Relaxed structures from a DFT study of W on Hf's site in HfZrO4 (Pc)

They can include metastable forms and reference structures, such as a clean host or a free molecule. Learned potentials proposed many of the starting structures, and made any amorphous part.

A periodic cell (Hf23O96WZr24, charge +2), relaxed in HSE06:
144
Lattice="-5.2703 -10.0914 5.0721 -5.2277 5.0457 -10.1443 5.2845 -5.0457 -10.1443" pbc="T T T"
Zr -0.075 -1.143 -17.813
O -1.354 0.055 -16.468
O -1.317 -4.797 -16.424
O -0.592 -2.395 -15.84
Hf -2.412 -6.224 -15.221
W 0.229 -3.883 -15.216
Hf -2.475 -1.161 -15.162
O -1.016 -4.808 -14.029
O -3.732 -5.187 -13.943
O -3.795 -0.175 -13.93
O -1.163 0.169 -13.944
O 0.677 -2.921 -13.556
O -4.497 -7.902 -13.422
O -1.878 -7.175 -13.411
O -4.524 -2.848 -13.413
O -1.902 -2.163 -13.39
Zr -2.735 -8.887 -12.675
Zr -5.382 -6.237 -12.672
Zr -0.092 -6.246 -12.659
Zr 2.538 -3.871 -12.677
Zr -0.133 -1.174 -12.662
Zr -2.751 1.199 -12.65
Zr -2.771 -3.823 -12.633
O -4.002 -10.326 -11.397
O -1.377 -9.906 -11.402
O -4.022 -5.236 -11.399
O 1.26 -5.225 -11.414
O -1.382 -4.871 -11.443
O 3.874 -4.862 -11.4
O -4.014 -0.183 -11.37
O -1.374 0.172 -11.404
O -3.319 -7.92 -10.874
O -5.969 -7.285 -10.897
O -0.689 -7.238 -10.883
O -3.34 -2.852 -10.864
O 1.902 -2.822 -10.944
O -5.968 -2.2 -10.862
O -0.709 -2.207 -10.889
O -3.321 2.192 -10.852
Hf -2.428 -6.224 -10.151
Hf -2.416 -11.254 -10.126
Hf -5.05 -8.933 -10.134
Hf 0.202 -8.917 -10.137
Hf 2.832 -6.226 -10.133
Hf -5.072 -3.885 -10.138
Hf 0.207 -3.869 -10.142
Hf -2.429 -1.172 -10.129
Hf -5.056 1.177 -10.114
O -3.814 -10.292 -8.864
O -1.185 -9.927 -8.885
O -3.805 -5.232 -8.88
O 1.464 -5.22 -8.873
O -6.436 -4.874 -8.874
O -1.176 -4.873 -8.896
O 4.091 -4.851 -8.88
O -6.437 0.177 -8.853
O -1.182 0.189 -8.87
O -3.794 -0.188 -8.815
O -4.534 -7.919 -8.352
O -1.897 -7.232 -8.351
O -4.539 -2.87 -8.35
O 0.741 -2.866 -8.353
O -1.891 -2.189 -8.352
O -1.919 -12.273 -8.337
O 0.738 -7.907 -8.34
O -7.158 -7.228 -8.334
O 3.382 -7.217 -8.309
O -7.166 -2.167 -8.323
O -4.517 2.184 -8.31
Zr -0.132 -11.271 -7.597
Zr -2.767 -8.905 -7.597
Zr 2.486 -8.896 -7.607
Zr -5.385 -6.233 -7.599
Zr -0.142 -6.227 -7.603
Zr -8.022 -3.871 -7.606
Zr -2.765 -3.868 -7.617
Zr 2.499 -3.868 -7.585
Zr -5.413 -1.213 -7.609
Zr -0.136 -1.189 -7.606
Zr -2.744 1.199 -7.602
O -4.03 -10.267 -6.329
O 1.256 -10.271 -6.331
O -1.39 -9.905 -6.332
O -9.27 -5.218 -6.325
O -4.019 -5.215 -6.332
O 1.223 -5.232 -6.317
O -6.645 -4.854 -6.332
O -1.401 -4.857 -6.333
O -4.152 -0.072 -6.259
O -1.446 0.15 -6.327
O -0.714 -12.281 -5.808
O -3.339 -7.892 -5.806
O 1.951 -7.889 -5.796
O -5.968 -7.233 -5.792
O -0.7 -7.236 -5.797
O 1.926 -2.876 -5.792
O -8.589 -2.841 -5.8
O -3.362 -2.802 -5.841
O -5.973 -2.18 -5.806
O -0.698 -2.199 -5.791
O -3.386 2.106 -5.676
Hf 0.191 -13.941 -5.077
Hf -2.443 -11.263 -5.073
Hf -5.064 -8.909 -5.063
Hf 0.196 -8.912 -5.061
Hf -7.69 -6.211 -5.074
Hf -2.438 -6.223 -5.066
Hf -5.067 -3.869 -5.08
Hf 0.18 -3.876 -5.06
Hf -2.406 -1.213 -5.035
O -3.814 -10.266 -3.801
O -1.17 -9.922 -3.805
O -9.08 -5.219 -3.8
O -3.824 -5.218 -3.808
O -6.451 -4.851 -3.804
O -1.195 -4.866 -3.792
O -3.811 -0.138 -3.845
O -1.174 0.169 -3.791
O -1.917 -12.288 -3.286
O -4.553 -7.909 -3.264
O -7.191 -7.213 -3.256
O -1.926 -7.224 -3.261
O -4.528 -2.853 -3.287
O 0.71 -2.871 -3.256
O -1.913 -2.179 -3.255
Zr -2.783 -8.907 -2.521
Zr -5.408 -6.224 -2.533
Zr -0.168 -6.229 -2.504
Zr -2.778 -3.878 -2.522
Zr -0.131 -1.188 -2.513
O -4.057 -10.278 -1.254
O -1.421 -9.928 -1.256
O -4.043 -5.231 -1.258
O -1.414 -4.858 -1.24
O -3.367 -7.899 -0.719
O -6.031 -7.271 -0.749
O -3.35 -2.851 -0.725
O -0.709 -2.184 -0.695
Hf -2.462 -11.279 0.008
Hf -5.087 -8.919 0.009
Hf -2.467 -6.222 0.009
O -3.831 -10.277 1.273
O -3.84 -5.22 1.269
O -4.565 -7.911 1.802

A periodic cell (Hf23O96WZr24, charge +1, net moment 1 μB), relaxed in HSE06:
144
Lattice="-5.2703 -10.0914 5.0721 -5.2277 5.0457 -10.1443 5.2845 -5.0457 -10.1443" pbc="T T T"
Zr -0.098 -1.192 -17.742
O -1.369 -4.862 -16.47
O -1.341 0.184 -16.476
O -0.681 -2.197 -15.941
Hf -2.415 -6.222 -15.212
Hf 0.198 -3.86 -15.194
Hf -2.407 -1.172 -15.209
O -1.161 -4.867 -13.953
O -3.791 -5.227 -13.946
O -3.783 -0.175 -13.945
O -1.138 0.164 -13.944
O -4.52 -7.919 -13.409
O -1.892 -7.226 -13.416
O -4.523 -2.868 -13.408
O 0.727 -2.89 -13.391
O -1.892 -2.185 -13.41
Zr -2.759 -8.901 -12.673
Zr -5.38 -6.23 -12.669
Zr -0.124 -6.232 -12.68
Zr -2.757 -3.864 -12.669
Zr 2.494 -3.869 -12.672
Zr -0.124 -1.2 -12.662
Zr -2.748 1.181 -12.666
O -3.956 -10.331 -11.361
O -1.452 -10.003 -11.365
O -4.012 -5.233 -11.399
O 1.252 -5.225 -11.411
O -1.38 -4.873 -11.404
O 3.868 -4.864 -11.402
O -4.016 -0.184 -11.398
O -1.383 0.179 -11.398
O -3.326 -7.909 -10.876
O -0.711 -7.27 -10.898
O -5.946 -7.248 -10.865
O -3.327 -2.859 -10.865
O 1.929 -2.844 -10.892
O -5.965 -2.2 -10.87
O -0.699 -2.195 -10.863
O -3.319 2.191 -10.862
W -2.396 -11.275 -10.137
Hf -5.042 -8.929 -10.142
Hf 0.215 -8.899 -10.125
Hf -2.43 -6.222 -10.142
Hf 2.836 -6.22 -10.136
Hf -5.06 -3.873 -10.135
Hf 0.202 -3.873 -10.141
Hf -2.432 -1.181 -10.137
Hf -5.056 1.174 -10.137
O -3.749 -10.336 -8.898
O -1.199 -9.918 -8.904
O -3.808 -5.235 -8.873
O 1.454 -5.224 -8.878
O -6.434 -4.871 -8.867
O -1.177 -4.87 -8.88
O 4.086 -4.874 -8.875
O -3.8 -0.182 -8.869
O -6.427 0.175 -8.87
O -1.182 0.182 -8.871
O -1.962 -12.207 -8.462
O -4.532 -7.945 -8.338
O 0.722 -7.915 -8.338
O -7.158 -7.228 -8.333
O -1.9 -7.228 -8.346
O 3.361 -7.226 -8.334
O -4.536 -2.865 -8.34
O 0.73 -2.866 -8.344
O -7.166 -2.178 -8.334
O -1.903 -2.177 -8.332
O -4.522 2.176 -8.332
Zr -0.119 -11.254 -7.608
Zr -2.761 -8.908 -7.607
Zr 2.501 -8.903 -7.593
Zr -5.391 -6.237 -7.598
Zr -0.137 -6.22 -7.597
Zr -8.022 -3.861 -7.593
Zr -2.769 -3.862 -7.603
Zr 2.499 -3.864 -7.601
Zr -5.388 -1.179 -7.591
Zr -0.133 -1.188 -7.602
Zr -2.748 1.18 -7.621
O -4.024 -10.27 -6.343
O 1.228 -10.275 -6.332
O -1.391 -9.91 -6.344
O -9.284 -5.228 -6.325
O -4.023 -5.223 -6.329
O 1.243 -5.229 -6.33
O -6.652 -4.86 -6.319
O -1.391 -4.855 -6.332
O -4.017 -0.116 -6.324
O -1.391 0.206 -6.323
O -0.733 -12.303 -5.858
O -3.337 -7.9 -5.799
O 1.923 -7.9 -5.792
O -5.962 -7.233 -5.793
O -0.707 -7.233 -5.799
O -8.6 -2.851 -5.796
O 1.925 -2.856 -5.801
O -3.344 -2.834 -5.807
O -5.96 -2.184 -5.794
O -0.702 -2.179 -5.789
O -3.313 2.313 -5.779
Hf 0.179 -13.962 -5.073
Hf -2.441 -11.263 -5.073
Hf -5.071 -8.918 -5.074
Hf 0.188 -8.909 -5.063
Hf -7.698 -6.223 -5.061
Hf -2.439 -6.22 -5.069
Hf -5.068 -3.867 -5.066
Hf 0.192 -3.868 -5.065
Hf -2.436 -1.171 -5.066
O -3.82 -10.269 -3.81
O -1.191 -9.918 -3.809
O -9.074 -5.223 -3.791
O -3.82 -5.229 -3.8
O -6.44 -4.856 -3.773
O -1.19 -4.866 -3.802
O -3.814 -0.175 -3.803
O -1.2 0.198 -3.792
O -1.909 -12.28 -3.287
O -4.559 -7.92 -3.257
O -7.166 -7.226 -3.269
O -1.925 -7.227 -3.269
O -4.541 -2.864 -3.271
O 0.713 -2.862 -3.266
O -1.919 -2.174 -3.269
Zr -2.781 -8.91 -2.53
Zr -5.399 -6.234 -2.536
Zr -0.156 -6.23 -2.527
Zr -2.78 -3.86 -2.528
Zr -0.154 -1.186 -2.526
O -4.036 -10.275 -1.258
O -1.415 -9.913 -1.256
O -4.066 -5.211 -1.258
O -1.42 -4.866 -1.254
O -3.39 -7.878 -0.735
O -6.036 -7.2 -0.671
O -3.349 -2.85 -0.719
O -0.72 -2.193 -0.725
Hf -2.452 -11.273 0.01
Hf -5.082 -8.928 0.01
Hf -2.455 -6.223 0.009
O -3.84 -10.259 1.266
O -3.832 -5.221 1.273
O -4.585 -7.905 1.806

A periodic cell (Hf23O96WZr24, net moment 2 μB), relaxed in HSE06:
144
Lattice="-5.2703 -10.0914 5.0721 -5.2277 5.0457 -10.1443 5.2845 -5.0457 -10.1443" pbc="T T T"
Zr -0.103 -1.173 -17.737
O -1.365 -4.858 -16.472
O -1.368 0.186 -16.473
O -0.675 -2.187 -15.936
Hf -2.412 -6.22 -15.217
Hf 0.216 -3.871 -15.208
Hf -2.408 -1.174 -15.208
O -3.788 -5.224 -13.949
O -1.164 -4.863 -13.933
O -3.789 -0.179 -13.947
O -1.16 0.18 -13.947
O -4.518 -7.908 -13.404
O -1.885 -7.234 -13.441
O -4.518 -2.87 -13.41
O 0.738 -2.866 -13.408
O -1.891 -2.18 -13.406
Zr -5.366 -6.227 -12.667
Zr -0.137 -6.239 -12.666
Zr -2.749 -3.872 -12.665
Zr 2.504 -3.866 -12.673
Zr -0.123 -1.179 -12.675
Zr -2.751 1.184 -12.672
Zr -2.745 -8.881 -12.645
O -4.009 -10.249 -11.389
O -1.382 -9.913 -11.396
O -3.974 -5.248 -11.395
O 1.243 -5.226 -11.404
O -1.383 -4.877 -11.372
O 3.874 -4.862 -11.401
O -4.008 -0.181 -11.401
O -1.379 0.184 -11.402
O -5.953 -7.229 -10.862
O -0.726 -7.242 -10.887
O -3.323 -2.852 -10.871
O 1.935 -2.856 -10.863
O -5.947 -2.194 -10.865
O -0.694 -2.193 -10.87
O -3.321 2.194 -10.864
O -3.321 -7.857 -10.838
Hf -2.426 -11.268 -10.135
Hf -5.045 -8.892 -10.127
Hf 0.191 -8.913 -10.14
W -2.388 -6.195 -10.11
Hf 2.829 -6.22 -10.139
Hf -5.042 -3.884 -10.145
Hf 0.206 -3.866 -10.14
Hf -2.426 -1.175 -10.14
Hf -5.054 1.179 -10.138
O -3.797 -10.27 -8.867
O -1.174 -9.914 -8.871
O -3.809 -5.262 -8.889
O 1.443 -5.225 -8.876
O -6.434 -4.864 -8.875
O -1.208 -4.861 -8.884
O 4.08 -4.866 -8.874
O -3.805 -0.18 -8.875
O -6.431 0.18 -8.874
O -1.175 0.179 -8.876
O -1.905 -7.223 -8.431
O -1.905 -12.272 -8.334
O -4.544 -7.931 -8.305
O 0.718 -7.907 -8.34
O -7.164 -7.223 -8.338
O 3.35 -7.219 -8.335
O -4.535 -2.882 -8.341
O 0.714 -2.874 -8.333
O -7.163 -2.174 -8.334
O -1.91 -2.176 -8.335
O -4.535 2.184 -8.337
Zr -0.136 -11.277 -7.599
Zr -2.764 -8.906 -7.605
Zr 2.491 -8.904 -7.602
Zr -5.397 -6.231 -7.6
Zr -0.133 -6.221 -7.609
Zr -8.021 -3.862 -7.6
Zr -2.774 -3.868 -7.611
Zr 2.494 -3.86 -7.596
Zr -5.392 -1.186 -7.604
Zr -0.139 -1.183 -7.6
Zr -2.767 1.183 -7.6
O -4.019 -10.274 -6.33
O 1.231 -10.27 -6.332
O -1.397 -9.909 -6.331
O -9.281 -5.229 -6.324
O -4.026 -5.225 -6.335
O 1.228 -5.23 -6.333
O -6.654 -4.861 -6.327
O -1.395 -4.863 -6.338
O -4.024 -0.182 -6.331
O -1.395 0.184 -6.331
O -0.705 -12.282 -5.792
O -3.332 -7.895 -5.804
O 1.919 -7.897 -5.795
O -5.964 -7.233 -5.787
O -0.721 -7.248 -5.834
O -3.335 -2.856 -5.797
O 1.922 -2.856 -5.791
O -8.595 -2.849 -5.802
O -5.961 -2.189 -5.804
O -0.705 -2.188 -5.792
O -3.339 2.195 -5.797
Hf 0.191 -13.961 -5.061
Hf -2.437 -11.266 -5.065
Hf -5.067 -8.914 -5.07
Hf 0.186 -8.915 -5.07
Hf -7.698 -6.215 -5.057
Hf -2.44 -6.216 -5.069
Hf -5.072 -3.869 -5.066
Hf 0.187 -3.869 -5.066
Hf -2.443 -1.177 -5.068
O -3.817 -10.271 -3.803
O -1.186 -9.915 -3.803
O -9.068 -5.213 -3.788
O -3.815 -5.224 -3.805
O -6.44 -4.869 -3.797
O -1.187 -4.871 -3.806
O -3.819 -0.179 -3.805
O -1.19 0.179 -3.803
O -1.92 -12.268 -3.258
O -4.543 -7.912 -3.268
O -7.176 -7.225 -3.259
O -1.913 -7.229 -3.276
O -4.547 -2.867 -3.266
O 0.706 -2.869 -3.262
O -1.921 -2.179 -3.265
Zr -2.775 -8.909 -2.531
Zr -5.407 -6.23 -2.528
Zr -0.148 -6.232 -2.524
Zr -2.781 -3.861 -2.528
Zr -0.152 -1.182 -2.528
O -4.032 -10.275 -1.258
O -1.394 -9.903 -1.26
O -4.04 -5.225 -1.258
O -1.412 -4.863 -1.258
O -3.348 -7.9 -0.727
O -5.977 -7.238 -0.72
O -3.365 -2.846 -0.726
O -0.728 -2.193 -0.724
Hf -2.453 -11.263 0.004
Hf -5.082 -8.917 0.004
Hf -2.454 -6.221 0.006
O -3.834 -10.271 1.272
O -3.833 -5.219 1.268
O -4.561 -7.913 1.803

A periodic cell (Hf23O96WZr24, charge +2), relaxed in DD-r2SCAN (20.5% exact exchange):
144
Lattice="-5.2573 -10.0683 5.0593 -5.2122 5.0342 -10.1186 5.2723 -5.0342 -10.1186" pbc="T T T"
Zr -0.072 -1.141 -17.766
O -1.296 -4.775 -16.378
O -1.34 0.062 -16.424
O -0.586 -2.378 -15.787
Hf -2.403 -6.207 -15.181
W 0.228 -3.876 -15.179
Hf -2.463 -1.156 -15.125
O -1.026 -4.785 -13.99
O -3.731 -5.185 -13.911
O -3.789 -0.182 -13.898
O -1.164 0.177 -13.91
O 0.671 -2.922 -13.509
O -4.492 -7.895 -13.376
O -1.88 -7.147 -13.366
O -4.516 -2.853 -13.368
O -1.901 -2.148 -13.347
Zr -2.726 -8.868 -12.643
Zr -5.364 -6.219 -12.642
Zr -0.091 -6.229 -12.627
Zr 2.532 -3.86 -12.646
Zr -2.757 -3.818 -12.605
Zr -0.127 -1.171 -12.63
Zr -2.74 1.194 -12.619
O -3.981 -10.305 -11.369
O -1.363 -9.879 -11.373
O -4 -5.227 -11.37
O 1.266 -5.215 -11.385
O -1.367 -4.855 -11.411
O 3.873 -4.845 -11.371
O -1.361 0.177 -11.373
O -3.993 -0.185 -11.341
O -5.948 -7.263 -10.857
O 1.901 -2.818 -10.904
O -3.305 -7.905 -10.832
O -0.682 -7.217 -10.842
O -3.324 -2.85 -10.825
O -5.946 -2.19 -10.821
O -0.702 -2.196 -10.848
O -3.307 2.184 -10.811
Hf -2.409 -11.224 -10.1
Hf -5.036 -8.913 -10.109
Hf 0.203 -8.898 -10.112
Hf -2.42 -6.207 -10.124
Hf 2.826 -6.207 -10.108
Hf -5.056 -3.877 -10.115
Hf 0.207 -3.862 -10.116
Hf -2.421 -1.168 -10.104
Hf -5.041 1.173 -10.089
O -1.188 -9.895 -8.865
O -3.801 -5.226 -8.86
O 1.453 -5.214 -8.853
O -6.426 -4.854 -8.855
O -1.179 -4.853 -8.875
O 4.073 -4.832 -8.859
O -1.184 0.198 -8.85
O -3.81 -10.274 -8.846
O -3.789 -0.193 -8.797
O -6.425 0.184 -8.831
O -1.92 -12.231 -8.305
O -4.528 -7.911 -8.32
O 0.729 -7.9 -8.307
O -7.146 -7.198 -8.302
O -1.899 -7.203 -8.319
O 3.365 -7.189 -8.279
O -4.533 -2.874 -8.32
O 0.732 -2.87 -8.32
O -1.893 -2.172 -8.321
O -7.154 -2.149 -8.289
O -4.512 2.169 -8.278
Zr -0.129 -11.243 -7.578
Zr -2.758 -8.884 -7.578
Zr 2.482 -8.876 -7.588
Zr -5.369 -6.215 -7.581
Zr -0.139 -6.21 -7.583
Zr -7.999 -3.863 -7.588
Zr -2.755 -3.86 -7.598
Zr 2.495 -3.859 -7.565
Zr -5.393 -1.208 -7.589
Zr -0.133 -1.185 -7.587
Zr -2.734 1.196 -7.585
O 1.264 -10.25 -6.315
O -4.009 -10.245 -6.312
O -1.375 -9.877 -6.316
O -9.237 -5.209 -6.31
O -3.999 -5.205 -6.315
O 1.23 -5.223 -6.301
O -6.619 -4.837 -6.316
O -1.387 -4.84 -6.316
O -1.433 0.155 -6.31
O -4.129 -0.074 -6.243
O -0.707 -12.247 -5.779
O -3.325 -7.876 -5.777
O 1.951 -7.875 -5.768
O -5.947 -7.21 -5.764
O -0.693 -7.214 -5.768
O 1.925 -2.871 -5.764
O -8.562 -2.838 -5.771
O -3.35 -2.797 -5.816
O -5.952 -2.167 -5.777
O -0.693 -2.188 -5.762
O -3.378 2.1 -5.647
Hf 0.19 -13.911 -5.064
Hf -2.436 -11.233 -5.06
Hf -5.05 -8.89 -5.051
Hf -7.67 -6.194 -5.062
Hf -2.431 -6.205 -5.053
Hf -5.054 -3.861 -5.067
Hf 0.196 -8.893 -5.049
Hf 0.18 -3.868 -5.047
Hf -2.402 -1.204 -5.024
O -3.812 -10.25 -3.795
O -1.176 -9.889 -3.798
O -9.062 -5.213 -3.795
O -3.82 -5.211 -3.801
O -6.441 -4.832 -3.797
O -1.199 -4.846 -3.785
O -3.814 -0.143 -3.839
O -1.181 0.179 -3.785
O -1.919 -12.247 -3.268
O -4.524 -2.856 -3.268
O -4.548 -7.901 -3.246
O -7.18 -7.183 -3.237
O -1.928 -7.195 -3.242
O 0.699 -2.874 -3.236
O -1.919 -2.159 -3.237
Zr -2.774 -8.887 -2.516
Zr -5.392 -6.207 -2.527
Zr -0.164 -6.212 -2.499
Zr -2.769 -3.869 -2.515
Zr -0.132 -1.182 -2.508
O -4.037 -10.256 -1.25
O -1.408 -9.9 -1.253
O -4.024 -5.222 -1.254
O -1.402 -4.842 -1.235
O -3.354 -7.883 -0.703
O -6.014 -7.251 -0.735
O -3.338 -2.847 -0.71
O -0.704 -2.174 -0.68
Hf -2.456 -11.249 0.007
Hf -5.075 -8.9 0.008
Hf -2.46 -6.205 0.01
O -3.83 -10.26 1.266
O -3.837 -5.214 1.263
O -4.561 -7.903 1.807

A periodic cell (Hf23O96WZr24, charge +1, net moment 1 μB), relaxed in DD-r2SCAN (20.5% exact exchange):
144
Lattice="-5.2573 -10.0683 5.0593 -5.2122 5.0342 -10.1186 5.2723 -5.0342 -10.1186" pbc="T T T"
Zr -0.095 -1.187 -17.697
O -1.354 -4.846 -16.428
O -1.327 0.188 -16.433
O -0.674 -2.186 -15.888
Hf -2.407 -6.204 -15.174
Hf 0.2 -3.852 -15.157
Hf -2.4 -1.167 -15.17
O -3.787 -5.222 -13.914
O -1.163 -4.847 -13.92
O -3.779 -0.182 -13.913
O -1.142 0.173 -13.911
O -4.514 -7.911 -13.364
O -1.894 -7.198 -13.372
O -4.517 -2.872 -13.363
O -1.893 -2.168 -13.366
O 0.721 -2.892 -13.349
Zr -2.748 -8.881 -12.64
Zr -5.363 -6.213 -12.637
Zr -0.12 -6.215 -12.649
Zr -2.746 -3.856 -12.637
Zr 2.492 -3.86 -12.64
Zr -0.121 -1.195 -12.631
Zr -2.738 1.177 -12.635
O -3.991 -5.225 -11.369
O 1.258 -5.217 -11.381
O -1.366 -4.858 -11.375
O 3.868 -4.85 -11.373
O -3.995 -0.187 -11.369
O -1.369 0.182 -11.369
O -3.936 -10.311 -11.332
O -1.437 -9.976 -11.335
O -0.705 -7.25 -10.858
O 1.928 -2.841 -10.851
O -3.312 -7.895 -10.834
O -5.926 -7.226 -10.823
O -3.312 -2.856 -10.825
O -5.944 -2.191 -10.83
O -0.692 -2.186 -10.823
O -3.305 2.182 -10.821
W -2.389 -11.246 -10.11
Hf -5.028 -8.91 -10.115
Hf 0.215 -8.882 -10.101
Hf -2.423 -6.205 -10.117
Hf 2.829 -6.203 -10.111
Hf -5.045 -3.866 -10.11
Hf 0.202 -3.866 -10.115
Hf -2.424 -1.176 -10.112
Hf -5.042 1.169 -10.112
O -3.746 -10.317 -8.877
O -1.202 -9.889 -8.883
O -3.804 -5.23 -8.853
O 1.443 -5.22 -8.858
O -1.18 -4.851 -8.861
O 4.068 -4.855 -8.855
O -6.417 0.183 -8.85
O -1.185 0.189 -8.852
O -6.424 -4.852 -8.847
O -3.797 -0.188 -8.85
O -1.961 -12.17 -8.428
O -4.527 -7.937 -8.306
O 0.712 -7.909 -8.307
O -7.146 -7.199 -8.301
O -1.902 -7.2 -8.314
O 3.344 -7.198 -8.302
O -4.531 -2.869 -8.308
O 0.721 -2.87 -8.312
O -7.153 -2.161 -8.303
O -1.905 -2.16 -8.3
O -4.517 2.16 -8.301
Zr -0.117 -11.229 -7.588
Zr -2.752 -8.887 -7.586
Zr 2.496 -8.884 -7.575
Zr -5.375 -6.221 -7.579
Zr -0.134 -6.205 -7.578
Zr -7.998 -3.853 -7.574
Zr -2.759 -3.854 -7.585
Zr 2.494 -3.857 -7.582
Zr -5.371 -1.174 -7.573
Zr -0.13 -1.183 -7.583
Zr -2.74 1.176 -7.602
O 1.234 -10.254 -6.315
O -4.005 -10.249 -6.326
O -1.378 -9.884 -6.327
O -9.25 -5.219 -6.308
O -4.003 -5.214 -6.312
O 1.248 -5.221 -6.314
O -6.626 -4.845 -6.302
O -1.379 -4.84 -6.316
O -3.997 -0.12 -6.307
O -1.378 0.21 -6.308
O -0.727 -12.271 -5.829
O -3.324 -7.885 -5.77
O 1.922 -7.886 -5.765
O -5.942 -7.212 -5.765
O -0.702 -7.213 -5.771
O 1.924 -2.853 -5.773
O -8.574 -2.848 -5.768
O -3.331 -2.832 -5.779
O -5.941 -2.174 -5.767
O -0.697 -2.169 -5.761
O -3.304 2.303 -5.753
Hf 0.179 -13.932 -5.059
Hf -2.435 -11.234 -5.06
Hf -5.058 -8.9 -5.06
Hf 0.187 -8.891 -5.051
Hf -2.433 -6.202 -5.056
Hf -5.054 -3.86 -5.054
Hf 0.191 -3.86 -5.053
Hf -2.43 -1.165 -5.054
Hf -7.678 -6.206 -5.048
O -3.817 -10.253 -3.802
O -1.195 -9.887 -3.801
O -9.057 -5.217 -3.784
O -3.817 -5.224 -3.794
O -6.43 -4.837 -3.766
O -1.194 -4.846 -3.795
O -3.811 -0.18 -3.796
O -1.204 0.204 -3.787
O -1.912 -12.24 -3.268
O -7.155 -7.198 -3.25
O -4.537 -2.867 -3.252
O -1.922 -2.157 -3.25
O -4.555 -7.913 -3.237
O -1.928 -7.198 -3.25
O 0.703 -2.867 -3.247
Zr -2.772 -8.891 -2.524
Zr -5.383 -6.218 -2.53
Zr -0.154 -6.214 -2.521
Zr -2.771 -3.852 -2.523
Zr -0.152 -1.181 -2.52
O -4.017 -10.254 -1.253
O -1.403 -9.886 -1.252
O -4.046 -5.203 -1.254
O -1.408 -4.851 -1.251
O -3.378 -7.863 -0.721
O -6.017 -7.18 -0.656
O -3.337 -2.848 -0.704
O -0.715 -2.184 -0.71
Hf -2.447 -11.245 0.01
Hf -5.069 -8.909 0.01
Hf -2.449 -6.206 0.009
O -3.838 -10.243 1.261
O -3.83 -5.216 1.267
O -4.581 -7.899 1.812
